Relaxed structures: P42/mnm V8N(100) on P42/mnm MgH2(100)

1 cell of V8N(100) on 2 of MgH2(100), with [001] along [001]; the film is strained by +3.0% and +1.1% in the plane and −2.3% along its normal. The learned potential PET-MAD placed the film on the substrate, for up to three pairs of terminations. DFT then relaxed up to 6 Å on each side of the interface, with the rest of the substrate held and the rest of the film rigid, and the same atoms of each slab alone.

The interface (36 H, 18 Mg, 3 N and 24 V atoms), relaxed in r2SCAN+rVV10:
81
Lattice="2.9877 0 0 0 8.9351 0 0 0 46.08" pbc="T T F"
H 1.49 0.658 7.127
H 1.49 5.125 7.127
Mg 2.985 0.104 8.093
Mg 2.985 4.572 8.093
H 1.492 3.487 8.927
H 1.492 7.955 8.927
H 0.001 1.291 9.555
H 0.001 5.758 9.555
Mg 1.496 2.234 10.366
Mg 1.496 6.702 10.366
H 0.002 3.107 11.236
H 0.002 7.575 11.236
H 1.495 0.877 11.736
H 1.495 5.345 11.736
Mg 0 0 12.586
Mg 0 4.468 12.586
H 1.494 3.596 13.459
H 1.494 8.063 13.459
H 0 1.362 13.948
H 0 5.829 13.948
Mg 1.494 2.234 14.82
Mg 1.494 6.701 14.82
H 0 3.106 15.692
H 0 7.573 15.692
H 1.494 0.872 16.182
H 1.494 5.34 16.182
Mg 0 0 17.054
Mg 0 4.468 17.054
H 1.494 3.596 17.926
H 1.494 8.063 17.926
H 0 1.362 18.416
H 0 5.829 18.416
Mg 1.494 2.234 19.288
Mg 1.494 6.701 19.288
H 0 3.106 20.16
H 0 7.573 20.16
H 1.494 0.872 20.65
H 1.494 5.34 20.65
Mg 0 4.481 21.505
Mg 0 8.932 21.517
H 1.494 3.64 22.428
H 1.494 8.086 22.437
H 0 1.439 22.781
H 0 5.88 22.803
Mg 1.494 2.231 23.704
Mg 1.494 6.66 23.751
H 1.493 0.649 24.802
H 2.987 2.86 24.834
H 2.987 7.39 24.793
H 1.493 5.041 24.854
Mg 2.987 0.192 25.874
Mg 2.987 4.501 25.975
H 1.492 7.597 27.014
H 1.492 3.038 27.427
V 2.986 6.863 27.971
V 2.986 2.144 28.323
V 1.492 8.886 28.338
V 1.492 4.457 28.523
N 2.986 5.521 29.319
V 1.492 6.532 30.299
V 2.986 8.836 30.297
V 1.492 2.062 30.382
V 2.986 4.137 30.689
V 1.492 8.619 32.215
V 2.986 6.559 32.5
V 2.986 2.054 32.597
V 1.493 4.396 32.612
N 1.492 1.049 33.563
V 2.985 0.053 34.522
V 1.491 6.67 34.517
V 2.987 4.496 34.661
V 1.492 2.455 34.868
V 2.984 6.849 36.487
V 1.492 0.038 36.678
V 2.985 2.232 36.781
V 1.487 4.494 36.908
N 2.98 5.483 37.981
V 1.487 6.733 38.478
V 2.986 8.925 38.631
V 1.492 2.088 38.741
V 2.979 3.931 39.094

The strained slab of P42/mnm V8N(100) alone (3 N and 24 V atoms), relaxed in r2SCAN+rVV10:
27
Lattice="2.9877 0 0 0 8.9351 0 0 0 25.6" pbc="T T F"
V 2.986 6.996 7.198
V 1.493 8.898 7.64
V 2.987 2.106 7.688
V 1.492 4.35 7.84
N 2.986 5.567 8.436
V 1.492 6.55 9.488
V 1.492 2.057 9.644
V 2.986 8.813 9.566
V 2.986 4.194 9.876
V 1.492 8.602 11.472
V 2.986 6.547 11.718
V 2.986 2.054 11.836
V 1.493 4.397 11.837
N 1.492 1.046 12.803
V 2.986 0.05 13.763
V 1.491 6.667 13.758
V 0 4.493 13.902
V 1.492 2.452 14.108
V 2.984 6.846 15.728
V 1.492 0.035 15.919
V 2.986 2.229 16.022
V 1.488 4.491 16.149
N 2.98 5.48 17.222
V 1.488 6.73 17.718
V 2.986 8.922 17.871
V 1.492 2.085 17.981
V 2.98 3.928 18.335

The interface (36 H, 18 Mg, 3 N and 24 V atoms), relaxed in r2SCAN+rVV10:
81
Lattice="2.9877 0 0 0 8.9351 0 0 0 46.08" pbc="T T F"
H 1.49 0.658 6.862
H 1.49 5.125 6.862
Mg 2.985 0.104 7.829
Mg 2.985 4.572 7.829
H 1.492 3.487 8.662
H 1.492 7.955 8.662
H 0.001 1.291 9.29
H 0.001 5.758 9.29
Mg 1.496 2.234 10.101
Mg 1.496 6.702 10.101
H 0.002 3.107 10.971
H 0.002 7.575 10.971
H 1.495 0.877 11.471
H 1.495 5.345 11.471
Mg 0 0 12.322
Mg 0 4.468 12.322
H 1.494 3.596 13.194
H 1.494 8.063 13.194
H 0 1.362 13.684
H 0 5.829 13.684
Mg 1.494 2.234 14.556
Mg 1.494 6.701 14.556
H 0 3.106 15.428
H 0 7.573 15.428
H 1.494 0.872 15.917
H 1.494 5.34 15.917
Mg 0 0 16.789
Mg 0 4.468 16.789
H 1.494 3.596 17.661
H 1.494 8.063 17.661
H 0 1.362 18.151
H 0 5.829 18.151
Mg 1.494 2.234 19.023
Mg 1.494 6.701 19.023
H 0 3.106 19.895
H 0 7.573 19.895
H 1.494 0.872 20.385
H 1.494 5.34 20.385
Mg 2.987 0.035 21.235
Mg 2.987 4.442 21.297
H 1.493 8.178 22.136
H 1.493 3.525 22.233
H 2.986 5.983 22.447
H 2.985 1.272 22.737
Mg 1.492 6.828 23.389
Mg 1.491 2.03 23.7
H 1.49 5.168 24.252
H 2.986 7.352 24.532
H 2.984 2.947 24.587
H 1.49 0.592 25.167
Mg 2.978 4.778 25.245
Mg 2.987 8.643 26.286
H 1.537 3.913 26.62
H 1.492 7.342 27.012
V 1.447 5.497 27.596
V 0.105 3.319 27.722
V 1.503 7.836 28.781
V 2.984 0.989 29.225
V 1.511 3.229 29.531
V 0.013 5.483 29.547
N 1.495 6.677 30.311
V 0.007 7.668 31.236
V 1.496 0.955 31.26
V 2.984 3.155 31.463
V 1.503 5.286 31.699
V 0.008 0.777 33.24
V 1.502 7.676 33.514
V 1.502 3.159 33.62
V 0.007 5.479 33.624
N 0.007 2.162 34.577
V 1.501 1.148 35.502
V 0.007 7.746 35.511
V 1.503 5.568 35.668
V 0.008 3.527 35.941
V 1.502 7.943 37.443
V 0.007 1.101 37.641
V 0.007 5.689 37.849
V 1.5 3.284 37.864
N 1.501 6.54 38.923
V 0.011 7.787 39.422
V 1.504 1.023 39.474

The strained slab of P42/mnm V8N(100) alone (3 N and 24 V atoms), relaxed in r2SCAN+rVV10:
27
Lattice="2.9877 0 0 0 8.9351 0 0 0 25.6" pbc="T T F"
V 1.516 5.328 6.749
V 0.017 3.471 6.887
V 1.509 7.973 8.273
V 0.017 1.084 8.587
V 1.51 3.308 8.749
V 0.017 5.519 8.76
N 1.511 6.68 9.636
V 1.511 1.007 10.59
V 0.017 7.694 10.576
V 0.017 3.19 10.76
V 1.51 5.303 10.989
V 0.018 0.796 12.548
V 1.512 7.695 12.822
V 1.512 3.178 12.928
V 0.016 5.497 12.931
N 0.017 2.18 13.885
V 1.51 1.166 14.809
V 0.016 7.765 14.819
V 1.512 5.586 14.976
V 0.017 3.546 15.249
V 1.511 7.961 16.751
V 0.017 1.119 16.948
V 1.51 3.302 17.171
V 0.017 5.707 17.156
N 1.51 6.559 18.23
V 0.02 7.805 18.729
V 1.513 1.042 18.782

The interface (36 H, 18 Mg, 3 N and 24 V atoms), relaxed in r2SCAN+rVV10:
81
Lattice="2.9877 0 0 0 8.9351 0 0 0 46.08" pbc="T T F"
H 1.49 0.658 6.954
H 1.49 5.125 6.954
Mg 2.985 0.104 7.92
Mg 2.985 4.572 7.92
H 1.492 3.487 8.753
H 1.492 7.955 8.753
H 0.001 1.291 9.382
H 0.001 5.758 9.382
Mg 1.496 2.234 10.193
Mg 1.496 6.702 10.193
H 0.002 3.107 11.062
H 0.002 7.575 11.062
H 1.495 0.877 11.563
H 1.495 5.345 11.563
Mg 0 0 12.413
Mg 0 4.468 12.413
H 1.494 3.596 13.285
H 1.494 8.063 13.285
H 0 1.362 13.775
H 0 5.829 13.775
Mg 1.494 2.234 14.647
Mg 1.494 6.701 14.647
H 0 3.106 15.519
H 0 7.573 15.519
H 1.494 0.872 16.009
H 1.494 5.34 16.009
Mg 0 0 16.881
Mg 0 4.468 16.881
H 1.494 3.596 17.753
H 1.494 8.063 17.753
H 0 1.362 18.243
H 0 5.829 18.243
Mg 1.494 2.234 19.115
Mg 1.494 6.701 19.115
H 0 3.106 19.987
H 0 7.573 19.987
H 1.494 0.872 20.476
H 1.494 5.34 20.476
Mg 0 4.532 21.311
Mg 0 8.878 21.364
H 1.493 3.749 22.192
H 1.493 7.947 22.301
H 2.987 1.528 22.423
H 2.987 5.731 22.872
Mg 1.493 2.337 23.324
Mg 1.493 6.463 23.866
H 1.492 0.651 24.137
H 2.986 2.793 24.499
H 2.986 7.378 24.821
Mg 2.986 0.452 25.165
H 1.492 4.945 25.233
Mg 2.985 4.003 26.27
H 1.492 8.506 26.483
H 1.491 2.889 26.981
V 2.985 7.696 27.404
V 1.492 1.117 27.466
N 1.491 6.495 27.956
V 1.489 3.324 28.797
V 2.985 5.627 28.968
V 2.984 1.071 29.267
V 1.49 7.896 29.436
V 2.982 3.457 30.89
V 1.489 5.467 31.185
V 1.489 1.043 31.387
V 2.983 7.641 31.359
N 2.983 2.1 32.255
V 1.488 3.081 33.222
V 2.981 5.399 33.217
V 1.488 7.598 33.33
V 2.983 0.706 33.605
V 1.486 5.189 35.144
V 2.984 3.08 35.38
V 2.978 7.577 35.547
V 1.489 0.883 35.571
N 1.484 6.6 36.483
V 1.49 3.209 37.373
V 2.979 5.426 37.369
V 2.983 0.944 37.561
V 1.483 7.823 37.922
V 2.984 3.309 39.24
V 1.489 5.263 39.335

The strained slab of P42/mnm V8N(100) alone (3 N and 24 V atoms), relaxed in r2SCAN+rVV10:
27
Lattice="2.9877 0 0 0 8.9351 0 0 0 25.6" pbc="T T F"
V 1.482 0.971 6.818
V 2.976 7.766 6.852
N 1.482 6.497 7.387
V 1.481 3.26 8.429
V 2.975 5.658 8.438
V 2.974 1.076 8.65
V 1.481 7.935 8.84
V 2.974 3.481 10.332
V 1.48 5.534 10.634
V 1.48 1.103 10.801
V 2.974 7.699 10.79
N 2.973 2.126 11.707
V 1.479 3.12 12.669
V 2.972 5.438 12.664
V 1.479 7.637 12.776
V 2.974 0.745 13.051
V 1.477 5.228 14.591
V 2.974 3.119 14.827
V 1.48 0.922 15.018
V 2.969 7.616 14.994
N 1.475 6.639 15.93
V 1.481 3.248 16.82
V 2.97 5.465 16.816
V 2.974 0.983 17.007
V 1.474 7.862 17.369
V 2.975 3.348 18.687
V 1.48 5.302 18.782
